Relaxed structures: I-42d CdGeAs2(101) on Fd-3m C(110)

2 cells of CdGeAs2(101) on 9 of C(110), with [010] along [1-11]; the film is strained by +3.4% and +2.6% in the plane and −2.5% along its normal. The learned potential PET-MAD placed the film on the substrate, for up to three pairs of terminations. DFT then relaxed up to 6 Å on each side of the interface, with the rest of the substrate held and the rest of the film rigid, and the same atoms of each slab alone.

The strained slab of I-42d CdGeAs2(101) alone (40 As, 20 Cd and 20 Ge atoms), relaxed in r2SCAN+rVV10:
80
Lattice="-5.0329 3.5588 0 -7.5494 -10.6764 0 0 0 40.32" pbc="T T F"
As -8.736 -6.219 7.175
Cd -9.488 -3.875 7.658
Cd -10.997 -6.767 8.468
As -3.81 1.297 8.709
As -5.199 -5.282 8.777
Ge -7.482 -6.177 9.263
As -6.31 -1.551 9.624
As -7.474 -8.621 9.855
Ge -5.885 0.792 9.859
Ge -8.527 -2.302 10.512
Ge -2.128 1.209 10.511
As -8.354 -4.741 11.093
As -2.161 -1.215 11.095
Cd -4.656 -2.065 11.71
Cd -10.77 -5.579 11.814
As -10.497 -8.183 12.434
As -4.231 -4.6 12.464
Cd -6.733 -5.225 13.109
Cd -5.475 1.893 13.109
As -6.706 -7.788 13.868
As -5.448 -0.67 13.868
Ge -9.049 -8.465 14.386
Ge -7.791 -1.347 14.386
As -7.835 -3.745 15.027
As -1.544 -0.186 15.027
Ge -10.085 -4.598 15.653
Ge -3.794 -1.04 15.653
As -9.949 -7.03 16.172
As -3.658 -3.471 16.172
Cd -6.075 -4.309 16.94
Cd -4.816 2.809 16.94
As -5.876 -6.903 17.59
As -4.618 0.215 17.59
Cd -8.384 -7.559 18.248
Cd -7.126 -0.442 18.248
As -7.099 -3.005 19.008
As -0.808 0.554 19.008
Ge -9.442 -3.682 19.525
Ge -3.151 -0.123 19.525
As -9.486 -6.08 20.166
As -3.195 -2.521 20.166
Ge -11.736 -6.933 20.792
Ge -5.445 -3.374 20.792
As -5.309 -5.806 21.311
As -4.05 1.312 21.311
Cd -7.726 -6.644 22.079
Cd -6.467 0.474 22.079
As -7.527 -9.238 22.73
As -6.269 -2.12 22.73
Cd -8.777 -2.777 23.388
Cd -2.486 0.782 23.388
As -8.75 -5.34 24.147
As -2.459 -1.781 24.147
Ge -11.093 -6.017 24.664
Ge -4.802 -2.458 24.664
As -4.846 -4.856 25.305
As -3.588 2.262 25.305
Ge -7.096 -5.709 25.931
Ge -5.838 1.409 25.931
As -6.96 -8.141 26.45
As -5.701 -1.023 26.45
Cd -9.377 -8.979 27.218
Cd -8.118 -1.861 27.218
As -7.888 -4.422 27.852
As -1.56 -0.878 27.884
Cd -4.095 -1.5 28.492
Cd -10.411 -4.885 28.605
As -10.356 -7.517 29.213
As -4.094 -4.054 29.218
Ge -6.456 -4.715 29.804
Ge -5.089 2.351 29.816
As -5.17 -0.023 30.429
Ge -8.47 -8.214 30.503
As -6.394 -7.045 30.708
Ge -7.483 -0.845 31.047
As -7.558 -3.291 31.539
As -0.713 0.335 31.635
Cd -3.069 -0.851 31.844
Cd -5.274 -3.267 32.639
As -2.812 -3.172 33.116
